Relaxed crystal structures

NbSe2 (Pmmn), relaxed in r2SCAN+rVV10:
{"group": "Pmmn", "origin": 2, "cell": {"a": 3.485, "b": 25.296, "c": 12.047}, "sites": [["Nb", "2a", 0.25, 0.25, 0.1193], ["Nb", "2a", 0.25, 0.25, 0.6205], ["Nb", "2b", 0.25, 0.75, 0.128], ["Nb", "2b", 0.25, 0.75, 0.6336], ["Nb", "4e", 0.25, 0.5002, 0.6126], ["Nb", "4e", 0.25, 0.5013, 0.1421], ["Se", "4e", 0.25, 0.0607, 0.9584], ["Se", "4e", 0.25, 0.0684, 0.4555], ["Se", "4e", 0.25, 0.1843, 0.2858], ["Se", "4e", 0.25, 0.1845, 0.7871], ["Se", "4e", 0.25, 0.5655, 0.7884], ["Se", "4e", 0.25, 0.5664, 0.2983], ["Se", "4e", 0.25, 0.6839, 0.9634], ["Se", "4e", 0.25, 0.6849, 0.4645]]}

VSe2 (P63/mmc), relaxed in r2SCAN+rVV10:
{"group": "P6_3/mmc", "cell": {"a": 3.37, "c": 25.03}, "sites": [["V", "2a", 0, 0, 0], ["V", "2b", 0, 0, 0.25], ["Se", "4f", "1/3", "2/3", 0.0618], ["Se", "4f", "1/3", "2/3", 0.6873]]}

VSe2 (P63/mmc), no spin, relaxed in r2SCAN+rVV10:
{"group": "P6_3/mmc", "cell": {"a": 3.324, "c": 24.774}, "sites": [["V", "2a", 0, 0, 0], ["V", "2b", 0, 0, 0.25], ["Se", "4f", "1/3", "2/3", 0.0628], ["Se", "4f", "1/3", "2/3", 0.6869]]}

VSe2 (P63/mmc), relaxed in rev-vdW-DF2:
{"group": "P6_3/mmc", "cell": {"a": 3.329, "c": 24.584}, "sites": [["V", "2a", 0, 0, 0], ["V", "2b", 0, 0, 0.25], ["Se", "4f", "1/3", "2/3", 0.064], ["Se", "4f", "1/3", "2/3", 0.6855]]}

NbS2 (P63/mmc), relaxed in r2SCAN+rVV10:
{"group": "P6_3/mmc", "cell": {"a": 3.358, "c": 23.802}, "sites": [["Nb", "2a", 0, 0, 0], ["Nb", "2b", 0, 0, 0.25], ["S", "4f", "1/3", "2/3", 0.0644], ["S", "4f", "1/3", "2/3", 0.6849]]}

V2O3 (R-3c), relaxed in r2SCAN+rVV10:
{"group": "R-3c", "cell": {"a": 4.941, "c": 13.938}, "sites": [["V", "12c", 0, 0, 0.3457], ["O", "18e", 0.3133, 0, 0.25]]}
